Relaxed point defects in BaInBiS4 (Pnma)

Each is one defect in a periodic cell, named by the atoms that it adds and removes. Nearby atoms may have rearranged, and its site needn't be the most stable one. Unless it was free, the lattice is the bulk crystal's, which may come from another functional.

One S vacancy (Ba12Bi12In12S47, charge +2), relaxed in r2SCAN+rVV10:
83
Lattice="0 -12.0858 0 -12.1556 0 0 0 0 -14.4149" pbc="T T T"
S -4.619 -11.077 -14.133
S -4.603 -7.042 -14.135
S -4.602 -3.029 -14.137
S -1.045 -11.078 -13.299
S -1.031 -7.056 -13.197
S -1.03 -3.014 -13.195
In -6.959 -11.08 -13.03
In -6.947 -7.039 -13.021
In -6.946 -3.036 -13.021
Bi -11.27 -9.075 -12.839
Bi -11.278 -5.036 -12.794
Bi -11.272 -0.997 -12.839
S -9.425 -11.077 -12.089
Ba -3.171 -9.055 -12.136
S -9.437 -7.048 -12.096
Ba -3.156 -5.032 -12.07
S -9.437 -3.02 -12.097
Ba -3.172 -1.008 -12.139
S -6.369 -9.056 -11.413
S -6.362 -5.037 -11.397
S -6.369 -1.02 -11.413
S -0.194 -9.147 -10.171
S -0.281 -5.039 -10.201
S -0.195 -0.93 -10.168
S -3.483 -11.078 -9.657
Ba -9.167 -9.009 -9.625
Ba -9.167 -1.058 -9.626
S -3.342 -7.105 -9.534
Ba -9.223 -5.032 -9.546
S -3.343 -2.966 -9.536
In -1.162 -11.083 -8.755
Bi -5.271 -9.028 -8.842
Bi -5.189 -5.037 -8.827
Bi -5.272 -1.046 -8.842
In -0.86 -7.067 -8.625
In -0.864 -3.009 -8.625
S -7.103 -7.018 -8.376
S -7.102 -3.055 -8.376
S -7.244 -11.08 -8.34
S -10.671 -7.083 -7.488
S -10.674 -2.99 -7.485
S -1.317 -9.173 -6.917
S -1.439 -5.038 -6.908
S -1.324 -0.906 -6.914
S -5.034 -9.074 -6.07
S -5.036 -0.998 -6.068
S -5.049 -5.037 -6.05
In -11.234 -5.038 -5.841
Bi -6.904 -11.079 -5.586
In -11.3 -8.869 -5.563
Bi -6.943 -7.039 -5.579
Bi -6.942 -3.029 -5.578
In -11.304 -1.207 -5.565
S -8.822 -9.082 -4.896
Ba -2.944 -7.061 -4.888
Ba -2.944 -3.022 -4.886
S -8.82 -0.994 -4.899
Ba -2.943 -11.083 -4.85
S -8.792 -5.037 -4.848
S -11.793 -11.079 -4.275
S -11.919 -6.943 -4.123
S -11.917 -3.13 -4.118
S -5.792 -11.076 -3.024
S -5.799 -7.051 -3.036
S -5.801 -3.019 -3.035
S -2.731 -5.039 -2.36
Ba -8.999 -11.084 -2.315
S -2.71 -9.069 -2.345
Ba -9.016 -7.046 -2.304
Ba -9.018 -3.035 -2.303
S -2.711 -1.008 -2.344
Bi -0.867 -11.079 -1.609
Bi -0.923 -7.038 -1.531
Bi -0.926 -3.034 -1.53
In -5.196 -9.06 -1.425
In -5.194 -5.037 -1.429
In -5.197 -1.008 -1.426
S -11.133 -9.054 -1.173
S -11.133 -1.021 -1.171
S -11.149 -5.036 -1.127
S -7.538 -9.058 -0.309
S -7.535 -5.037 -0.31
S -7.537 -1.016 -0.308

One S vacancy (Ba12Bi12In12S47, charge -2), relaxed in r2SCAN+rVV10:
83
Lattice="0 -12.0858 0 -12.1556 0 0 0 0 -14.4149" pbc="T T T"
S -4.636 -7.03 -14.125
S -4.643 -3.036 -14.128
S -4.796 -11.074 -14.037
S -1.131 -11.079 -13.324
S -1.045 -6.984 -13.279
S -1.045 -3.09 -13.279
In -7.012 -7.034 -13.013
In -7.013 -3.031 -13.003
Bi -11.204 -9.397 -12.814
Bi -11.319 -5.045 -12.829
Bi -11.225 -0.71 -12.816
In -7.37 -11.055 -12.676
Ba -3.131 -9.042 -12.151
Ba -3.144 -1.022 -12.154
S -9.454 -7.136 -12.066
Ba -3.171 -5.03 -12.131
S -9.457 -2.934 -12.06
S -6.371 -5.04 -11.403
S -6.197 -8.869 -11.3
S -6.211 -1.182 -11.303
S -0.211 -9.124 -10.25
S -0.248 -5.037 -10.245
S -0.23 -0.964 -10.246
S -3.337 -11.077 -9.627
Ba -9.123 -9.078 -9.591
S -3.284 -7.037 -9.582
Ba -9.192 -5.032 -9.604
S -3.292 -3.035 -9.582
Ba -9.138 -0.984 -9.595
Bi -5.137 -9.028 -8.86
Bi -5.213 -5.036 -8.85
Bi -5.144 -1.043 -8.867
In -0.838 -7.066 -8.654
In -0.854 -11.082 -8.645
In -0.844 -3.008 -8.647
S -7.044 -11.081 -8.394
S -7.09 -7.034 -8.345
S -7.089 -3.035 -8.347
S -10.649 -7.07 -7.557
S -10.647 -3.003 -7.554
S -10.64 -11.081 -7.515
S -1.446 -9.074 -6.923
S -1.426 -5.035 -6.917
S -1.448 -1.003 -6.918
S -5.016 -5.034 -6.057
S -5.046 -9.061 -5.985
S -5.048 -1.009 -5.988
In -11.243 -9.056 -5.809
In -11.256 -5.034 -5.791
In -11.245 -1.016 -5.807
Bi -6.933 -11.075 -5.594
Bi -6.917 -7.051 -5.559
Bi -6.921 -3.009 -5.556
Ba -2.955 -11.084 -4.876
Ba -2.92 -7.061 -4.871
S -8.794 -5.036 -4.864
Ba -2.924 -3.02 -4.867
S -8.789 -9.068 -4.833
S -8.789 -1.003 -4.832
S -11.877 -11.078 -4.218
S -11.872 -7.057 -4.215
S -11.872 -3.012 -4.212
S -5.829 -11.074 -3.011
S -5.797 -7.041 -3.014
S -5.798 -3.023 -3.013
S -2.741 -5.044 -2.369
S -2.763 -9.077 -2.332
Ba -9.057 -7.044 -2.337
Ba -9.054 -3.034 -2.336
S -2.763 -1 -2.333
Ba -8.994 -11.083 -2.249
Bi -0.884 -11.083 -1.68
Bi -0.907 -7.056 -1.547
Bi -0.911 -3.026 -1.547
In -5.23 -5.035 -1.42
In -5.259 -9.097 -1.345
In -5.263 -0.965 -1.343
S -11.166 -5.037 -1.197
S -11.147 -9.087 -1.148
S -11.151 -0.993 -1.147
S -7.608 -8.947 -0.342
S -7.59 -5.032 -0.304
S -7.611 -1.12 -0.331

One S vacancy (Ba12Bi12In12S47, charge +1, atomic moments summing to 0.5 μB), loosely relaxed in r2SCAN+rVV10:
83
Lattice="0 -12.0858 0 -12.1556 0 0 0 0 -14.4149" pbc="T T T"
S -4.603 -11.08 -14.134
S -4.599 -7.044 -14.132
S -4.599 -3.03 -14.133
S -1.014 -11.078 -13.232
S -1.02 -7.056 -13.2
S -1.019 -3.015 -13.197
In -6.953 -11.081 -13.029
In -6.947 -7.04 -13.016
In -6.948 -3.037 -13.018
Bi -11.269 -9.081 -12.834
Bi -11.27 -5.037 -12.792
Bi -11.273 -0.992 -12.837
S -9.417 -11.078 -12.074
Ba -3.155 -9.058 -12.133
S -9.428 -7.047 -12.074
Ba -3.144 -5.033 -12.072
S -9.428 -3.023 -12.074
Ba -3.157 -1.007 -12.133
S -6.36 -9.059 -11.415
S -6.346 -5.038 -11.402
S -6.363 -1.02 -11.414
S -0.201 -9.136 -10.166
S -0.283 -5.038 -10.207
S -0.203 -0.942 -10.174
S -3.468 -11.078 -9.663
Ba -9.179 -9.024 -9.602
Ba -9.184 -1.045 -9.599
S -3.35 -7.103 -9.546
Ba -9.22 -5.035 -9.545
S -3.352 -2.97 -9.549
Bi -5.265 -9.033 -8.839
Bi -5.192 -5.038 -8.82
Bi -5.265 -1.044 -8.84
In -1.14 -11.084 -8.724
In -0.859 -7.067 -8.624
In -0.861 -3.007 -8.626
S -7.101 -7.024 -8.383
S -7.1 -3.051 -8.384
S -7.24 -11.081 -8.34
S -10.667 -7.068 -7.488
S -10.666 -3.016 -7.491
S -1.379 -9.14 -6.921
S -1.446 -5.035 -6.917
S -1.397 -0.936 -6.926
S -5.039 -9.072 -6.062
S -5.042 -0.999 -6.06
S -5.045 -5.038 -6.045
In -11.239 -5.035 -5.828
Bi -6.912 -11.081 -5.574
In -11.288 -8.924 -5.615
Bi -6.945 -7.046 -5.566
Bi -6.944 -3.024 -5.567
In -11.289 -1.141 -5.633
Ba -2.933 -11.082 -4.867
S -8.785 -9.07 -4.854
Ba -2.942 -7.057 -4.904
Ba -2.944 -3.022 -4.903
S -8.78 -1.008 -4.859
S -8.784 -5.039 -4.826
S -11.822 -11.077 -4.234
S -11.907 -3.081 -4.151
S -11.907 -6.978 -4.148
S -5.798 -11.076 -3.016
S -5.808 -7.046 -3.026
S -5.806 -3.021 -3.027
S -2.723 -9.053 -2.381
S -2.73 -5.038 -2.38
S -2.725 -1.021 -2.382
Ba -9.017 -11.085 -2.319
Ba -9.029 -7.05 -2.298
Ba -9.029 -3.031 -2.301
Bi -0.902 -11.078 -1.611
Bi -0.924 -7.041 -1.551
Bi -0.923 -3.029 -1.554
In -5.19 -9.06 -1.429
In -5.188 -5.036 -1.43
In -5.191 -1.008 -1.43
S -11.155 -9.064 -1.181
S -11.155 -1.011 -1.184
S -11.155 -5.037 -1.13
S -7.537 -9.06 -0.309
S -7.536 -5.036 -0.309
S -7.538 -1.015 -0.308

One S vacancy (Ba12Bi12In12S47, charge -1, atomic moments summing to 0.6 μB), relaxed in r2SCAN+rVV10:
83
Lattice="0 -12.0858 0 -12.1556 0 0 0 0 -14.4149" pbc="T T T"
S -4.648 -11.078 -14.097
S -4.638 -7.047 -14.115
S -4.64 -3.02 -14.118
S -1.077 -11.08 -13.279
S -1.055 -6.977 -13.269
S -1.053 -3.093 -13.269
In -7.006 -11.074 -12.95
In -7.002 -7.048 -12.999
In -7.003 -3.023 -12.994
Bi -11.187 -9.354 -12.788
Bi -11.325 -5.04 -12.817
Bi -11.2 -0.735 -12.79
Ba -3.109 -9.036 -12.114
S -9.438 -7.124 -12.064
Ba -3.169 -5.029 -12.122
S -9.438 -2.947 -12.06
Ba -3.116 -1.032 -12.117
S -6.362 -5.04 -11.4
S -6.308 -9 -11.348
S -6.313 -1.067 -11.35
S -0.24 -9.12 -10.234
S -0.281 -5.037 -10.231
S -0.248 -0.966 -10.233
S -3.356 -11.079 -9.597
S -3.327 -7.047 -9.574
Ba -9.207 -5.034 -9.592
S -3.33 -3.025 -9.572
Ba -9.182 -9.047 -9.535
Ba -9.19 -1.022 -9.536
Bi -5.183 -9.05 -8.846
Bi -5.217 -5.036 -8.846
Bi -5.187 -1.024 -8.846
In -0.871 -11.082 -8.622
In -0.861 -7.059 -8.641
In -0.865 -3.016 -8.634
S -7.099 -11.081 -8.381
S -7.108 -7.04 -8.363
S -7.108 -3.033 -8.362
S -10.661 -11.08 -7.499
S -10.668 -7.054 -7.542
S -10.667 -3.02 -7.54
S -1.467 -9.062 -6.916
S -1.451 -5.037 -6.915
S -1.467 -1.01 -6.912
S -5.039 -5.035 -6.06
S -5.047 -9.055 -6.019
S -5.048 -1.014 -6.02
In -11.268 -9.044 -5.798
In -11.268 -5.036 -5.783
In -11.267 -1.025 -5.797
Bi -6.942 -11.074 -5.593
Bi -6.941 -7.047 -5.584
Bi -6.942 -3.015 -5.581
Ba -2.952 -11.083 -4.887
Ba -2.929 -7.048 -4.87
S -8.798 -5.037 -4.855
Ba -2.93 -3.032 -4.869
S -8.8 -9.067 -4.846
S -8.799 -1.004 -4.844
S -11.883 -11.077 -4.205
S -11.872 -7.051 -4.203
S -11.872 -3.017 -4.202
S -5.807 -11.073 -3.022
S -5.803 -7.033 -3.022
S -5.803 -3.026 -3.024
S -2.743 -9.068 -2.352
S -2.743 -1.008 -2.352
Ba -9.007 -11.082 -2.292
Ba -9.045 -7.05 -2.325
S -2.739 -5.041 -2.344
Ba -9.042 -3.029 -2.325
Bi -0.864 -11.08 -1.657
Bi -0.894 -7.051 -1.535
Bi -0.895 -3.025 -1.539
In -5.217 -9.054 -1.415
In -5.216 -5.033 -1.408
In -5.221 -1.004 -1.412
S -11.149 -5.036 -1.176
S -11.127 -9.09 -1.13
S -11.13 -0.986 -1.132
S -7.564 -9.003 -0.344
S -7.571 -5.034 -0.304
S -7.571 -1.064 -0.336

One Ba vacancy (Ba11Bi12In12S48, charge -2), relaxed in r2SCAN+rVV10:
83
Lattice="0 -12.0858 0 -12.1556 0 0 0 0 -14.4149" pbc="T T T"
S -4.636 -11.08 -14.088
S -4.628 -7.044 -14.092
S -4.63 -3.03 -14.093
S -1.051 -11.078 -13.353
S -1.045 -7.045 -13.25
S -1.046 -3.028 -13.253
In -6.978 -11.082 -12.99
In -6.979 -7.047 -12.995
In -6.98 -3.032 -12.994
Bi -11.321 -9.089 -12.83
Bi -11.283 -5.037 -12.789
Bi -11.32 -0.984 -12.832
S -9.454 -11.078 -12.062
Ba -3.138 -9.069 -12.104
S -9.452 -7.05 -12.054
Ba -3.151 -5.033 -12.077
S -9.452 -3.019 -12.054
Ba -3.137 -0.995 -12.105
S -6.37 -9.065 -11.394
S -6.369 -5.041 -11.389
S -6.368 -1.013 -11.395
S -0.268 -9.077 -10.26
S -0.266 -0.998 -10.261
S -0.285 -5.038 -10.195
S -3.359 -11.079 -9.602
S -3.357 -7.053 -9.572
S -3.36 -3.018 -9.571
Ba -9.215 -9.063 -9.534
Ba -9.207 -5.033 -9.528
Ba -9.212 -1.001 -9.534
Bi -5.203 -9.086 -8.788
Bi -5.175 -5.041 -8.786
Bi -5.203 -0.996 -8.79
In -0.904 -11.079 -8.599
In -0.871 -7.072 -8.59
In -0.87 -2.997 -8.59
S -7.106 -11.079 -8.351
S -7.096 -7.051 -8.383
S -7.094 -3.022 -8.381
S -10.673 -11.08 -7.546
S -10.649 -7.043 -7.512
S -10.648 -3.028 -7.513
S -1.437 -9.057 -6.96
S -1.434 -1.013 -6.96
S -1.444 -5.035 -6.875
S -5.028 -9.075 -6.045
S -4.979 -5.034 -6.032
S -5.025 -0.997 -6.045
In -11.272 -9.073 -5.809
In -11.254 -5.037 -5.774
In -11.269 -0.999 -5.808
Bi -6.911 -7.083 -5.607
Bi -6.908 -2.979 -5.605
Bi -6.816 -11.077 -5.529
S -8.762 -9.063 -4.873
Ba -2.911 -7.205 -4.872
Ba -2.909 -2.873 -4.872
S -8.762 -1.009 -4.871
S -8.804 -5.037 -4.835
S -11.783 -11.078 -4.225
S -11.873 -7.061 -4.187
S -11.873 -3.007 -4.188
S -5.804 -7.062 -3.012
S -5.804 -3.014 -3.011
S -5.87 -11.079 -2.945
S -2.737 -5.04 -2.387
Ba -9.05 -11.085 -2.336
S -2.738 -9.037 -2.27
Ba -9.03 -7.07 -2.345
Ba -9.03 -3.014 -2.347
S -2.738 -1.044 -2.266
Bi -0.964 -11.079 -1.824
Bi -0.891 -7.065 -1.608
Bi -0.89 -3.01 -1.609
In -5.212 -9.072 -1.406
In -5.184 -5.041 -1.424
In -5.212 -1.006 -1.409
S -11.154 -9.065 -1.194
S -11.155 -1.014 -1.195
S -11.098 -5.04 -1.133
S -7.567 -9.056 -0.284
S -7.542 -5.038 -0.319
S -7.566 -1.023 -0.285

One Bi vacancy (Ba12Bi11In12S48, charge -3), relaxed in r2SCAN+rVV10:
83
Lattice="0 -12.0858 0 -12.1556 0 0 0 0 -14.4149" pbc="T T T"
S -4.604 -7.067 -14.12
S -4.607 -3.002 -14.122
S -4.587 -11.076 -14.029
S -1.049 -11.077 -13.256
S -1.044 -7.06 -13.245
S -1.044 -3.01 -13.245
In -6.972 -11.079 -13.004
In -6.957 -7.068 -13.014
In -6.958 -3.001 -13.014
Bi -11.302 -9.078 -12.803
Bi -11.296 -5.036 -12.792
Bi -11.3 -0.992 -12.807
S -9.453 -7.052 -12.059
Ba -3.146 -5.03 -12.084
S -9.454 -3.014 -12.059
S -9.461 -11.076 -12.049
Ba -3.158 -9.058 -12.022
Ba -3.157 -1.002 -12.023
S -6.388 -9.057 -11.422
S -6.356 -5.036 -11.418
S -6.385 -1.016 -11.422
S -0.257 -9.069 -10.224
S -0.253 -5.036 -10.237
S -0.256 -1.006 -10.227
S -3.338 -7.029 -9.552
S -3.337 -3.04 -9.551
S -3.329 -11.077 -9.489
Ba -9.174 -9.093 -9.507
Ba -9.196 -5.032 -9.543
Ba -9.174 -0.972 -9.507
Bi -5.168 -5.038 -8.767
Bi -5.277 -9.141 -8.686
Bi -5.276 -0.935 -8.688
In -0.856 -11.081 -8.589
In -0.895 -7.048 -8.625
In -0.894 -3.021 -8.625
S -7.118 -7.054 -8.382
S -7.118 -3.018 -8.38
S -7.091 -11.079 -8.266
S -10.681 -11.079 -7.512
S -10.695 -7.035 -7.543
S -10.694 -3.036 -7.544
S -1.415 -9.06 -6.886
S -1.434 -5.035 -6.904
S -1.417 -1.012 -6.883
S -5.037 -9.002 -6.05
S -5.048 -5.035 -6.058
S -5.041 -1.069 -6.051
In -11.214 -9.037 -5.769
In -11.229 -5.038 -5.788
In -11.214 -1.04 -5.769
Bi -6.965 -7.176 -5.601
Bi -6.964 -2.893 -5.598
Ba -3.088 -11.082 -4.925
S -8.83 -9.023 -4.882
Ba -2.959 -7.041 -4.919
Ba -2.959 -3.032 -4.918
S -8.832 -1.052 -4.879
S -8.823 -5.038 -4.847
S -11.931 -11.079 -4.212
S -11.941 -7.024 -4.184
S -11.94 -3.048 -4.184
S -5.72 -11.075 -3.008
S -5.799 -7.062 -3.012
S -5.799 -3.006 -3.011
Ba -8.887 -11.084 -2.578
S -2.691 -9.061 -2.38
Ba -9.033 -7.06 -2.365
Ba -9.033 -3.019 -2.366
S -2.691 -1.013 -2.381
S -2.715 -5.036 -2.349
Bi -0.839 -11.078 -1.678
Bi -0.861 -7.072 -1.636
Bi -0.864 -2.999 -1.635
In -5.196 -9.133 -1.44
In -5.193 -5.036 -1.425
In -5.195 -0.932 -1.44
S -11.095 -9.091 -1.179
S -11.121 -5.036 -1.158
S -11.095 -0.982 -1.182
S -7.553 -9.078 -0.33
S -7.539 -5.035 -0.317
S -7.553 -0.993 -0.329

One Bi vacancy (Ba12Bi11In12S48, charge -2, atomic moments summing to 0.7 μB), relaxed in r2SCAN+rVV10:
83
Lattice="0 -12.0858 0 -12.1556 0 0 0 0 -14.4149" pbc="T T T"
S -4.606 -7.069 -14.122
S -4.607 -3 -14.125
S -4.59 -11.079 -14.031
S -1.048 -11.08 -13.26
S -1.046 -7.062 -13.252
S -1.045 -3.01 -13.25
In -6.973 -11.083 -13.002
In -6.959 -7.062 -13.016
In -6.958 -3 -13.016
Bi -11.302 -9.079 -12.81
Bi -11.295 -5.036 -12.801
Bi -11.299 -0.995 -12.812
S -9.46 -11.079 -12.053
S -9.449 -7.053 -12.062
Ba -3.153 -5.031 -12.095
S -9.449 -3.017 -12.061
Ba -3.16 -9.06 -12.033
Ba -3.16 -1.006 -12.03
S -6.387 -9.056 -11.412
S -6.363 -5.033 -11.411
S -6.386 -1.017 -11.407
S -0.274 -9.074 -10.224
S -0.27 -5.04 -10.238
S -0.271 -1.005 -10.224
S -3.354 -11.077 -9.475
Ba -9.187 -9.097 -9.513
S -3.356 -7.033 -9.547
Ba -9.205 -5.032 -9.549
S -3.356 -3.037 -9.54
Ba -9.183 -0.973 -9.51
Bi -5.173 -5.035 -8.778
Bi -5.285 -9.131 -8.717
Bi -5.282 -0.937 -8.699
In -0.859 -11.083 -8.588
In -0.898 -7.052 -8.631
In -0.895 -3.024 -8.628
S -7.12 -3.021 -8.362
S -7.077 -11.078 -8.252
S -7.124 -7.068 -8.349
S -10.685 -11.074 -7.505
S -10.693 -7.035 -7.538
S -10.693 -3.036 -7.539
S -1.432 -9.058 -6.889
S -1.446 -5.04 -6.915
S -1.423 -1.013 -6.885
S -5.029 -8.976 -6.081
S -5.069 -5.029 -6.059
S -5.045 -1.068 -6.06
In -11.214 -9.031 -5.77
In -11.237 -5.035 -5.792
In -11.215 -1.038 -5.766
Bi -6.964 -7.174 -5.584
Bi -6.966 -2.89 -5.589
Ba -3.081 -11.08 -4.91
S -8.809 -9.023 -4.901
Ba -2.946 -7.03 -4.906
S -8.802 -5.042 -4.871
Ba -2.95 -3.032 -4.906
S -8.818 -1.051 -4.891
S -11.912 -11.072 -4.215
S -11.921 -7.023 -4.186
S -11.921 -3.051 -4.185
S -5.716 -11.076 -3.014
S -5.792 -7.064 -3.019
S -5.793 -3.009 -3.021
Ba -8.877 -11.083 -2.57
S -2.689 -9.055 -2.373
Ba -9.021 -7.064 -2.359
Ba -9.026 -3.018 -2.362
S -2.688 -1.015 -2.372
S -2.716 -5.036 -2.336
Bi -0.835 -11.078 -1.673
Bi -0.856 -7.069 -1.628
Bi -0.86 -3.002 -1.626
In -5.192 -9.138 -1.435
In -5.191 -5.037 -1.42
In -5.195 -0.934 -1.441
S -11.09 -9.09 -1.177
S -11.111 -5.038 -1.157
S -11.091 -0.981 -1.179
S -7.547 -9.083 -0.322
S -7.537 -5.036 -0.318
S -7.552 -0.993 -0.325

One In vacancy (Ba12Bi12In11S48, charge -3), relaxed in r2SCAN+rVV10:
83
Lattice="0 -12.0858 0 -12.1556 0 0 0 0 -14.4149" pbc="T T T"
S -4.281 -11.08 -14.356
S -4.581 -7.022 -14.127
S -4.581 -3.052 -14.127
S -1.061 -7.034 -13.262
S -1.062 -3.034 -13.26
S -1.009 -11.078 -13.197
In -6.948 -7.11 -12.989
In -6.949 -2.968 -12.991
Bi -11.246 -9.134 -12.77
Bi -11.315 -5.036 -12.804
Bi -11.248 -0.94 -12.771
Ba -3.204 -9.085 -12.163
Ba -3.207 -0.979 -12.165
S -9.509 -11.077 -12.086
Ba -3.149 -5.032 -12.112
S -9.453 -7.038 -12.033
S -9.451 -3.028 -12.032
S -6.305 -9.035 -11.356
S -6.363 -5.042 -11.403
S -6.307 -1.044 -11.358
S -0.286 -9.06 -10.217
S -0.275 -5.036 -10.215
S -0.285 -1.016 -10.217
S -3.36 -11.079 -9.623
Ba -9.174 -9.085 -9.583
S -3.347 -7.035 -9.594
S -3.347 -3.035 -9.594
Ba -9.175 -0.978 -9.585
Ba -9.221 -5.032 -9.533
Bi -5.245 -9.037 -8.952
Bi -5.246 -1.041 -8.952
Bi -5.235 -5.038 -8.859
In -0.905 -11.081 -8.643
In -0.888 -7.059 -8.627
In -0.888 -3.011 -8.625
S -7.1 -11.079 -8.372
S -7.126 -7.038 -8.339
S -7.126 -3.034 -8.342
S -10.699 -11.079 -7.504
S -10.689 -7.072 -7.514
S -10.688 -3.002 -7.514
S -1.472 -9.07 -6.905
S -1.449 -5.035 -6.913
S -1.473 -1.002 -6.903
S -5.062 -5.036 -6.057
S -5.075 -9.059 -6.005
S -5.074 -1.013 -6.006
In -11.273 -9.085 -5.758
In -11.247 -5.035 -5.788
In -11.272 -0.987 -5.759
Bi -6.942 -11.078 -5.568
Bi -6.933 -7.076 -5.55
Bi -6.933 -2.994 -5.551
Ba -2.974 -11.083 -4.881
Ba -2.956 -7.045 -4.907
Ba -2.956 -3.036 -4.906
S -8.815 -9.082 -4.785
S -8.805 -5.037 -4.828
S -8.815 -0.992 -4.784
S -11.917 -11.079 -4.157
S -11.889 -7.041 -4.201
S -11.889 -3.027 -4.2
S -5.82 -11.079 -3.035
S -5.77 -7.038 -3.019
S -5.771 -3.034 -3.022
S -2.714 -9.002 -2.436
S -2.71 -5.039 -2.377
S -2.714 -1.075 -2.436
Ba -9.014 -7.054 -2.287
Ba -9.015 -3.029 -2.29
Ba -8.938 -11.083 -2.113
Bi -0.996 -11.078 -1.56
Bi -0.889 -7.058 -1.606
Bi -0.889 -3.013 -1.605
In -5.217 -5.037 -1.411
In -5.23 -9.108 -1.348
In -5.231 -0.968 -1.349
S -11.166 -9.096 -1.16
S -11.121 -5.037 -1.154
S -11.166 -0.979 -1.162
S -7.537 -8.947 -0.319
S -7.54 -5.038 -0.268
S -7.537 -1.13 -0.321

One In vacancy (Ba12Bi12In11S48, charge -2, atomic moments summing to 0.6 μB), loosely relaxed in r2SCAN+rVV10:
83
Lattice="0 -12.0858 0 -12.1556 0 0 0 0 -14.4149" pbc="T T T"
S -4.489 -11.067 -14.219
S -4.577 -7.029 -14.124
S -4.577 -3.041 -14.124
S -1.134 -11.087 -13.304
S -1.064 -7.011 -13.266
S -1.066 -3.059 -13.263
In -6.947 -7.111 -12.992
In -6.944 -2.966 -12.986
Bi -11.279 -9.129 -12.767
Bi -11.327 -5.035 -12.806
Bi -11.283 -0.941 -12.766
S -9.543 -11.078 -12.104
Ba -3.178 -9.041 -12.099
S -9.476 -7.081 -12.062
Ba -3.166 -5.034 -12.094
S -9.474 -2.99 -12.061
Ba -3.187 -1.023 -12.101
S -6.29 -9.041 -11.366
S -6.397 -5.043 -11.406
S -6.297 -1.036 -11.362
S -0.294 -9.064 -10.217
S -0.288 -5.039 -10.216
S -0.296 -1.014 -10.215
S -3.364 -11.079 -9.601
Ba -9.179 -9.093 -9.588
S -3.355 -7.028 -9.562
Ba -9.234 -5.033 -9.556
S -3.358 -3.046 -9.565
Ba -9.18 -0.975 -9.591
Bi -5.243 -9.04 -8.934
Bi -5.249 -1.043 -8.936
Bi -5.244 -5.04 -8.848
In -0.908 -11.081 -8.628
In -0.893 -7.055 -8.619
In -0.894 -3.02 -8.618
S -7.105 -11.08 -8.357
S -7.138 -7.042 -8.351
S -7.138 -3.035 -8.351
S -10.698 -11.081 -7.52
S -10.689 -7.063 -7.525
S -10.69 -3.01 -7.523
S -1.465 -9.066 -6.898
S -1.448 -5.035 -6.895
S -1.464 -1.007 -6.897
S -5.047 -5.036 -6.065
S -5.066 -9.058 -6.005
S -5.067 -1.014 -6.003
In -11.254 -9.064 -5.788
In -11.251 -5.034 -5.782
In -11.253 -1.005 -5.786
Bi -6.936 -11.08 -5.577
Bi -6.94 -7.071 -5.581
Bi -6.938 -2.999 -5.578
Ba -2.966 -11.083 -4.887
Ba -2.948 -7.056 -4.884
Ba -2.948 -3.025 -4.88
S -8.804 -9.079 -4.801
S -8.801 -5.037 -4.843
S -8.802 -0.996 -4.798
S -11.882 -11.076 -4.201
S -11.883 -7.05 -4.197
S -11.884 -3.016 -4.194
S -5.79 -11.077 -3.019
S -5.758 -6.998 -3.045
S -5.757 -3.07 -3.044
S -2.696 -5.039 -2.361
S -2.715 -9.07 -2.35
Ba -8.995 -7.043 -2.302
Ba -8.994 -3.037 -2.303
S -2.717 -1.001 -2.345
Ba -8.915 -11.085 -2.133
Bi -0.836 -11.08 -1.647
Bi -0.876 -7.055 -1.6
Bi -0.878 -3.02 -1.595
In -5.249 -9.035 -1.412
In -5.203 -5.037 -1.392
In -5.25 -1.03 -1.41
S -11.116 -9.072 -1.154
S -11.127 -5.035 -1.158
S -11.118 -1 -1.151
S -7.517 -8.965 -0.317
S -7.536 -5.039 -0.27
S -7.514 -1.114 -0.316

One interstitial S atom (Ba12Bi12In12S49, charge -2), loosely relaxed in r2SCAN+rVV10:
85
Lattice="0 -12.0858 0 -12.1556 0 0 0 0 -14.4149" pbc="T T T"
S -4.572 -11.058 -14.1
S -4.575 -7.074 -14.104
S -4.611 -3.02 -14.122
S -9.401 -3.016 -13.788
S -1.009 -11.056 -13.213
S -1.008 -7.067 -13.215
S -1.053 -3.018 -13.243
In -6.949 -3.021 -13.069
In -6.957 -11.084 -13.029
In -6.958 -7.045 -13.025
Bi -11.324 -9.063 -12.759
Bi -11.089 -4.852 -12.745
Bi -11.099 -1.188 -12.74
Ba -3.128 -9.06 -12.089
Ba -3.122 -5.043 -12.093
Ba -3.125 -0.997 -12.092
S -9.397 -11.121 -12.033
S -9.398 -6.995 -12.027
S -6.366 -9.067 -11.41
S -6.437 -4.984 -11.428
S -6.442 -1.058 -11.426
S -10.315 -3.021 -10.923
S -0.32 -9.07 -10.185
S -0.427 -5.146 -10.129
S -0.426 -0.904 -10.123
S -3.453 -11.083 -9.568
S -3.45 -7.044 -9.563
Ba -9.259 -9.057 -9.543
S -3.416 -3.022 -9.547
Ba -9.301 -5.135 -9.281
Ba -9.282 -0.904 -9.311
Bi -5.268 -5.023 -8.855
Bi -5.262 -1.023 -8.852
Bi -5.232 -9.066 -8.846
In -0.861 -3.025 -8.67
In -0.975 -11.077 -8.569
In -0.976 -7.058 -8.573
S -7.129 -11.042 -8.353
S -7.127 -7.09 -8.358
S -7.171 -3.021 -8.349
S -10.769 -11.027 -7.441
S -10.775 -7.114 -7.436
S -10.765 -3.019 -7.384
S -1.562 -9.067 -6.888
S -1.521 -5.042 -6.826
S -1.527 -1.005 -6.822
S -5.053 -9.064 -6.065
S -5.069 -5.031 -6.077
S -5.068 -1.013 -6.072
In -11.344 -9.071 -5.746
In -11.348 -5.049 -5.718
In -11.348 -0.993 -5.726
Bi -6.952 -11.057 -5.587
Bi -6.953 -7.066 -5.593
Bi -6.961 -3.019 -5.592
S -8.801 -9.065 -4.855
S -8.819 -5.064 -4.887
Ba -2.965 -3.028 -4.86
S -8.817 -0.982 -4.884
Ba -2.973 -11.081 -4.845
Ba -2.976 -7.054 -4.845
S -11.914 -11.049 -4.153
S -11.916 -7.084 -4.157
S -11.909 -3.018 -4.139
S -5.783 -11.051 -3.058
S -5.791 -7.074 -3.062
S -5.785 -3.02 -3.04
S -2.766 -9.065 -2.377
S -2.709 -5.035 -2.355
Ba -9.022 -3.027 -2.383
S -2.707 -1.015 -2.354
Ba -9.041 -11.068 -2.345
Ba -9.038 -7.068 -2.347
Bi -0.836 -3.023 -1.567
Bi -0.89 -11.068 -1.525
Bi -0.888 -7.062 -1.527
In -5.131 -5.065 -1.464
In -5.129 -0.976 -1.46
In -5.178 -9.063 -1.419
S -11.183 -5.109 -1.212
S -11.186 -0.937 -1.209
S -11.128 -9.065 -1.122
S -7.422 -5.17 -0.438
S -7.424 -0.874 -0.443
S -7.531 -9.064 -0.322
